Relaxed structures: amorphous Ge25Te39Se36

A learned potential made each cell by melting and quenching, and DFT then relaxed it at 0 K.

A cell of the glass, with its volume free (25 Ge, 36 Se and 39 Te atoms), relaxed in r2SCAN+rVV10:
100
Lattice="14.9449 0 0 0 14.9449 0 0 0 14.9449" pbc="T T T"
Te 11.62 2.199 0.243
Ge 10.274 9.279 0.297
Se 12.653 9.63 0.471
Te 3.899 9.559 0.7
Te 14.798 13.792 0.784
Te 3.557 4.438 0.902
Te 9.026 11.497 0.885
Se 0.676 6.917 0.951
Se 5.971 13.395 1.275
Ge 9.614 5.603 1.466
Te 12.028 4.587 1.623
Se 2.74 11.873 2.035
Te 14.914 2.541 2.148
Se 9.452 7.931 2.061
Se 6.113 2.514 2.231
Ge 2.482 7.863 2.159
Te 12.46 14.042 2.285
Te 0.376 10.873 2.45
Se 3.098 0.484 2.63
Te 9.409 1.082 2.678
Ge 2.486 2.81 2.707
Ge 5.48 0.31 2.785
Se 4.061 6.112 2.764
Se 8.311 5.279 3.479
Te 12.186 11.583 3.62
Ge 7.959 2.969 3.664
Te 9.427 11.473 3.657
Te 12.225 7.392 4.155
Te 1.362 8.952 4.236
Te 3.642 12.303 4.431
Te 5.709 10.508 4.494
Se 14.902 0.345 4.822
Te 14.544 5.946 4.769
Se 6.44 14.174 4.776
Te 10.654 0.419 5.001
Te 2.676 3.74 5.152
Se 13.272 3.778 5.219
Te 4.907 7.964 5.204
Ge 8.192 0.471 5.892
Se 7.555 2.757 5.981
Ge 1.364 1.724 6.211
Te 10.62 6.656 6.266
Se 10.306 11.88 6.616
Te 13.924 14.069 6.829
Se 2.971 0.156 7.059
Te 1.999 11.067 7.101
Te 8.18 9.221 7.381
Ge 13.378 3.728 7.595
Te 13.05 9.914 7.695
Ge 1.368 13.508 7.843
Te 4.061 7.752 7.867
Te 6.411 11.256 8.099
Se 11.295 2.69 8.248
Ge 12.117 7.537 8.242
Ge 8.828 12.629 8.171
Se 8.186 14.89 8.206
Se 0.343 2.428 8.278
Se 7.447 5.543 8.563
Ge 6.535 7.727 8.743
Te 14.016 5.886 8.888
Te 3.49 4.01 9.14
Te 0.508 9.793 9.063
Se 10.326 7.84 9.817
Se 12.496 14.198 9.803
Se 5.194 13.953 9.907
Se 7.086 2.338 10.004
Ge 5.976 4.391 10.003
Ge 11.871 1.533 10.246
Se 1.115 13.724 10.218
Se 9.245 12.055 10.413
Ge 3.56 6.355 10.782
Se 3.506 10.744 10.81
Ge 5.912 10.714 10.768
Se 6.521 8.421 11.031
Ge 3.258 13.093 11.02
Ge 5.433 1.064 11.124
Te 3.116 2.218 11.252
Se 13.419 2.984 11.318
Ge 10.698 13.684 11.305
Se 10.001 1.003 11.638
Te 13.099 11.195 11.659
Te 1.303 5.535 12.025
Ge 10.74 7.091 12.038
Se 5.458 5.332 12.07
Te 9.929 4.641 12.482
Se 13.032 6.951 12.593
Se 9.395 8.732 13.12
Se 0.912 9.499 13.112
Te 14.236 14.502 13.143
Se 6.486 0.751 13.233
Ge 13.51 9.19 13.219
Te 6.655 11.477 13.194
Se 3.106 13.896 13.287
Te 11.267 12.305 13.442
Ge 13.668 2.071 13.527
Ge 1.707 7.368 13.8
Ge 5.423 13.683 13.902
Se 4.067 7.528 13.979
Te 8.067 4.997 14.414
Te 0.676 3.475 14.512

A cell of the glass, with its volume free (25 Ge, 36 Se and 39 Te atoms), relaxed in r2SCAN+rVV10:
100
Lattice="14.9176 0 0 0 14.9176 0 0 0 14.9176" pbc="T T T"
Ge 10.218 2.66 0.094
Ge 11.008 7.954 0.154
Te 9.517 10.245 0.332
Se 9.139 4.72 0.596
Te 4.911 1.026 0.732
Se 9.078 0.689 0.809
Se 1.067 1.424 0.878
Se 14.834 11.271 0.918
Ge 2.994 8.76 1.012
Se 4.063 10.854 1.031
Ge 13.683 0.777 1.063
Te 12.4 2.996 1.445
Te 4.474 6.618 1.387
Te 5.984 3.366 1.622
Ge 14.276 9.075 1.659
Te 11.049 12.241 1.74
Te 10.978 6.356 2.228
Se 1.344 8.236 2.674
Ge 0.179 12.385 2.978
Te 13.243 14.221 3.164
Te 6.187 12.907 3.254
Se 2.327 13.403 3.368
Te 12.569 8.487 3.529
Ge 3.973 11.312 3.463
Te 8.198 7.889 3.622
Te 1.535 4.786 3.672
Se 2.711 2.54 3.893
Ge 5.007 3.186 4.005
Se 8.977 3.901 4.119
Se 10.164 0.627 4.168
Te 10.68 11.252 4.275
Te 5.782 9 4.381
Se 5.147 5.406 4.835
Ge 7.539 5.675 4.844
Se 6.345 1.586 5.112
Te 14.789 10.997 5.176
Se 13.667 2.178 5.382
Ge 10.086 13.502 5.455
Ge 6.463 12.645 5.757
Ge 11.57 1.231 6.003
Te 1.415 13.185 6.024
Se 11.833 5.615 6.112
Te 0.86 5.522 6.228
Ge 9.865 4.286 6.311
Se 6.357 10.319 6.495
Ge 13.602 4.157 6.696
Se 8.27 13.552 6.986
Se 11.902 14.035 6.986
Ge 5.162 1.059 7.092
Se 4.732 13.627 7.118
Se 8.061 5.549 7.18
Te 11.837 9.893 7.248
Te 3.341 10.127 7.484
Te 2.704 1.725 7.59
Se 10.259 2.36 7.608
Te 4.037 7.514 7.74
Se 9.834 8.396 7.685
Te 0.738 9.365 8.292
Se 3.265 3.995 8.527
Te 0.255 13.677 8.846
Se 6.499 1.782 8.913
Se 13.811 3.305 8.96
Se 13.257 7.158 9.308
Ge 10.886 7.352 9.556
Te 11.956 11.379 9.568
Ge 14.551 11.249 9.685
Ge 4.996 3.292 10.016
Se 10.364 5.056 9.975
Te 5.588 11.929 10.064
Se 2.527 13.743 10.052
Ge 12.754 5.012 10.204
Se 6.439 5.26 10.26
Te 4.997 7.369 10.412
Se 8.683 14.129 10.588
Te 7.782 10.271 10.781
Se 1.841 5.781 11.149
Te 11.012 14.678 11.446
Te 1.045 1.865 11.534
Te 10.507 8.822 11.668
Te 4.074 10.482 11.908
Ge 2.179 12.274 11.933
Se 14.88 11.44 12.035
Ge 8.377 12.36 12.181
Te 4.386 2.298 12.34
Te 10.705 2.37 12.413
Ge 0.578 4.269 12.5
Se 13.208 4.917 12.533
Te 7.213 2.486 12.573
Ge 2.674 6.376 13.293
Te 9.629 6.626 13.318
Te 10.741 12.288 13.337
Ge 0.853 0.369 13.679
Te 5.242 6.36 13.681
Se 1.947 8.63 13.775
Te 6.537 12.986 13.91
Se 2.478 13.568 13.906
Se 13.533 14.465 13.94
Ge 7.144 0.56 14.321
Te 13.478 8.198 14.275
Se 1.531 4.754 14.631

A cell of the glass, with its volume free (25 Ge, 36 Se and 39 Te atoms), relaxed in r2SCAN+rVV10:
100
Lattice="14.8603 0 0 0 14.8603 0 0 0 14.8603" pbc="T T T"
Te 13.685 13.751 0.192
Te 8.929 4.955 0.279
Te 2.09 10.862 0.523
Ge 5.58 7.527 0.571
Ge 5.004 3.916 0.896
Ge 10.676 6.859 0.906
Ge 2.2 8.271 0.897
Se 14.844 7.385 1.005
Te 1.395 14.352 1.121
Se 6.509 2.054 1.214
Se 10.111 9.12 1.324
Te 12.656 11.57 1.536
Te 10.131 2.804 1.573
Te 2.528 3.667 1.726
Te 12.676 3.823 1.661
Se 5.296 13.209 1.731
Se 5.837 9.43 2.062
Ge 4.148 11.182 2.066
Se 5.808 5.772 2.182
Te 11.917 6.081 3.027
Se 2.904 7.807 3.125
Ge 0.578 7.422 3.301
Se 9.087 12.189 3.597
Ge 11.416 12.56 3.62
Te 11.944 0.203 3.766
Se 3.823 0.497 4.054
Te 0.13 2.131 4.309
Se 14.356 9.244 4.314
Se 14.812 5.425 4.445
Se 3.643 11.214 4.432
Se 0.597 12.823 4.47
Se 8.233 0.873 4.614
Te 7.707 8.596 4.849
Ge 2.835 13.394 5.027
Ge 14.159 14.693 5.131
Se 3.566 4.17 5.153
Ge 2.504 2.019 5.341
Te 8.076 4.491 5.319
Se 12.265 11.291 5.454
Ge 8.534 13.54 5.49
Se 6.383 12.681 5.916
Te 11.729 2.754 6.021
Ge 1.715 5.415 6.029
Te 10.219 8.25 6.021
Ge 9.177 2.333 6.253
Te 5.873 7.321 6.433
Se 2.403 7.657 6.415
Ge 0.264 8.77 6.523
Ge 9.564 5.901 6.891
Ge 11.926 12.693 7.297
Se 13.489 14.498 7.447
Se 1.974 1.267 7.554
Se 9.687 13.512 7.569
Te 3.171 13.87 7.613
Se 0.564 10.772 7.794
Se 0.764 4.393 7.924
Se 13.451 7.741 7.885
Te 11.498 4.603 8.041
Ge 5.979 0.601 8.147
Se 4.185 10.883 8.232
Ge 6.345 11.954 8.194
Ge 5.592 8.966 8.502
Te 4.908 4.258 8.686
Se 7.69 10.078 8.74
Te 8.658 1.79 8.785
Te 8.152 6.568 9.034
Ge 13.674 9.813 9.086
Se 11.756 11.21 9.169
Ge 2.529 4.826 9.526
Se 6.55 13.658 9.751
Te 0.492 13.611 9.983
Te 4.884 1.952 10.245
Te 10.597 7.302 10.169
Te 2.309 7.327 10.347
Te 12.285 1.929 10.561
Te 8.046 3.945 10.825
Te 4.947 7.838 10.79
Te 12.848 14.194 11.137
Te 1.873 3.109 11.349
Se 14.025 8.974 11.277
Te 1.687 12.283 12.113
Te 10.149 5.348 12.205
Te 9.494 10.26 12.299
Te 14.828 4.915 12.355
Te 9.5 13.049 12.542
Se 8.454 1.976 12.579
Te 14.188 11.053 12.879
Te 4.655 0.099 13.023
Te 13.022 2.962 13.008
Se 5.659 11.079 13.154
Se 5.231 4.102 13.384
Ge 6.333 2 13.664
Se 11.92 7.113 13.715
Se 7.32 7.704 13.859
Se 3.615 7.253 14.137
Ge 11.499 9.618 14.105
Ge 5.99 13.085 14.255
Ge 7.643 10.144 14.474
Se 8.323 13.537 14.732
Te 1.395 1.992 14.757

A cell of the glass, with its volume free (25 Ge, 36 Se and 39 Te atoms), relaxed in r2SCAN+rVV10:
100
Lattice="14.8706 0 0 0 14.8706 0 0 0 14.8706" pbc="T T T"
Se 9.435 6.91 0.039
Se 14.589 12.843 0.014
Se 10.986 14.365 0.039
Te 4.122 1.812 0.492
Te 9.696 2.894 0.588
Te 2.992 4.275 0.588
Se 3.098 7.812 0.68
Te 3.511 11.882 0.696
Se 14.156 1.791 0.963
Te 8.026 11.865 1.364
Te 7.458 4.436 1.536
Te 8.057 0.48 1.585
Ge 0.858 7.554 1.761
Se 12.615 8.318 1.873
Ge 11.059 10.109 1.891
Ge 6.207 2.202 2.037
Ge 14.254 12.314 2.288
Te 6.168 13.416 2.707
Se 12.296 4.651 2.878
Ge 10.753 2.86 2.986
Se 12.012 11.979 2.999
Ge 3.108 10.946 3.084
Ge 13.944 1.1 3.208
Te 4.997 5.588 3.171
Te 0.603 10.13 3.226
Se 4.647 9.179 3.416
Te 8.983 9.891 3.439
Se 11.644 0.781 3.75
Se 1.82 6.679 3.884
Se 0.145 13.934 3.887
Te 7.254 6.616 4.45
Te 5.682 1.665 4.52
Se 9.005 3.418 4.511
Se 0.277 2.601 4.601
Ge 13.577 4.378 4.833
Te 3.84 3.689 4.865
Te 3.404 12.702 5.036
Te 10.471 7.828 5.104
Te 14.564 6.734 5.267
Ge 4.774 9.387 5.781
Te 8.172 14.521 5.76
Se 5.524 11.664 5.996
Te 9.776 1.888 6.471
Te 10.191 12.784 6.53
Se 6.344 7.76 6.581
Se 2.595 8.928 6.619
Se 12.076 4.216 6.68
Te 12.823 10.271 6.759
Te 3.267 0.922 7.165
Se 0.801 12.274 7.295
Te 10.446 9.101 7.582
Se 1.008 4.358 7.702
Ge 13.691 3.593 8.32
Ge 2.194 10.56 8.326
Te 5.658 1.802 8.422
Te 4.457 5.378 8.405
Se 14.176 1.251 8.454
Te 8.769 3.527 8.546
Ge 1.502 2.179 8.58
Te 13.549 12.148 8.683
Se 11.446 7.018 8.82
Te 7.06 14.324 8.987
Te 4.361 11.827 9.109
Te 9.834 12.348 9.224
Se 10.495 1.834 9.587
Te 4.944 7.735 9.723
Se 0.999 9.085 9.766
Se 13.223 4.634 10.357
Ge 3.418 4.391 10.605
Se 2.218 2.35 10.82
Te 11.834 14.25 10.888
Ge 10.51 7.004 11.031
Ge 6.768 6.412 11.324
Te 8.644 8.855 11.385
Se 12.571 10.231 11.361
Ge 11.491 3.219 11.542
Se 9.552 4.902 11.457
Ge 0.063 10.421 11.51
Ge 3.369 12.009 11.48
Se 1.027 12.61 11.57
Ge 6.858 14.311 11.623
Se 5.328 3.908 12.012
Se 2.363 6.054 11.968
Te 13.9 0.898 12.262
Se 3.841 9.812 12.288
Te 12.73 7.669 12.424
Te 8.123 1.575 12.483
Se 8.444 12.712 12.523
Te 4.46 14.05 12.715
Ge 9.954 14.555 12.737
Ge 4.163 5.477 13.424
Se 5.961 7.022 13.659
Se 0.269 9.501 13.743
Ge 8.875 9.045 14.02
Te 13.04 5.045 14.134
Ge 2.572 9.748 14.286
Se 10.635 10.602 14.444
Ge 13.305 14.839 14.559
Te 6.553 9.964 14.768
Ge 11.794 7.095 14.864

A cell of the glass, with its volume free (25 Ge, 36 Se and 39 Te atoms), relaxed in r2SCAN+rVV10:
100
Lattice="14.9212 0 0 0 14.9212 0 0 0 14.9212" pbc="T T T"
Te 12.102 9.797 0.171
Ge 3.238 4.112 0.306
Ge 5.04 1.387 0.374
Te 4.574 8.498 0.545
Te 12.226 2.768 0.593
Ge 2.265 11.751 0.552
Se 5.626 3.758 0.67
Te 13.799 5.053 0.749
Te 9.427 4.561 0.939
Se 6.565 12.255 0.95
Se 0.069 12.423 0.988
Te 10.181 13.985 0.982
Te 7.963 6.821 1.699
Te 0.751 0.917 1.759
Ge 14.105 10.368 1.79
Se 0.764 8.562 1.902
Ge 5.176 10.613 1.927
Te 2.038 5.087 2.44
Se 5.03 0.254 2.456
Te 7.938 2.736 2.554
Se 11.801 7.516 2.588
Se 3.197 11.619 2.703
Te 12.126 13.187 2.776
Ge 13.189 5.694 3.278
Te 4.337 6.098 3.466
Se 9.783 10.329 3.541
Te 13.66 0.379 3.638
Te 9.76 1.133 3.735
Te 3.573 1.959 3.746
Se 6.035 9.361 3.753
Se 11.868 3.967 4.225
Ge 0.49 8.754 4.249
Te 8.473 6.416 4.349
Te 13.612 10.635 4.334
Ge 10.387 8.179 4.391
Ge 7.781 10.586 4.784
Te 0.03 6.315 5.123
Se 7.255 12.872 5.091
Se 0.39 2.6 5.233
Se 2.547 9.361 5.263
Te 5.048 4.229 5.439
Ge 13.113 3.223 6.144
Te 3.816 0.612 6.318
Ge 9.822 1.811 6.262
Se 11.448 8.285 6.556
Se 12.074 1.186 6.828
Se 10.708 12.201 6.827
Ge 1.311 1.08 6.886
Se 7.824 9.478 6.875
Se 9.167 3.988 6.99
Te 6.067 6.355 7.005
Te 0.078 13.68 6.986
Ge 8.505 13.136 7.116
Ge 1.998 8.888 7.509
Ge 10.057 9.98 7.492
Se 8.386 0.518 7.622
Se 2.053 6.526 7.906
Te 13.018 4.978 8.117
Te 14.533 9.823 8.256
Te 4.103 10.018 8.527
Se 1.073 2.656 8.637
Ge 4.282 6.454 8.824
Se 7.373 12.453 9.118
Te 3.657 14.034 9.079
Ge 9.547 3.842 9.348
Ge 1.054 13.406 9.375
Se 10.192 9.798 9.832
Te 11.409 13.639 9.816
Se 9.107 6.128 9.901
Te 12.024 3.266 9.994
Se 4.11 4.452 10.129
Se 4.659 8.299 10.306
Ge 9.401 12.032 10.347
Se 7.968 2.478 10.462
Te 0.487 11.114 10.464
Ge 1.514 1.65 10.733
Te 0.834 7.211 10.817
Se 0.034 14.758 11.051
Te 3.928 0.801 11.238
Ge 2.254 5.116 11.513
Te 5.541 11.551 11.821
Te 11.262 0.224 12.121
Te 12.607 6.306 12.118
Se 0.746 3.379 12.189
Ge 8.829 5.809 12.233
Te 8.693 11.915 12.825
Te 8.661 3.25 12.867
Ge 5.777 4.431 12.88
Se 6.793 6.689 13.045
Te 14.632 7.937 13.25
Se 12.773 11.427 13.265
Se 3.419 5.832 13.527
Se 10.5 6.856 13.56
Ge 10.965 13 13.582
Se 6.487 0.232 13.815
Te 2.656 9.684 13.891
Ge 5.334 12.973 13.877
Se 3.032 13.568 14.164
Se 2.904 1.911 14.305
Te 13.975 0.899 14.5
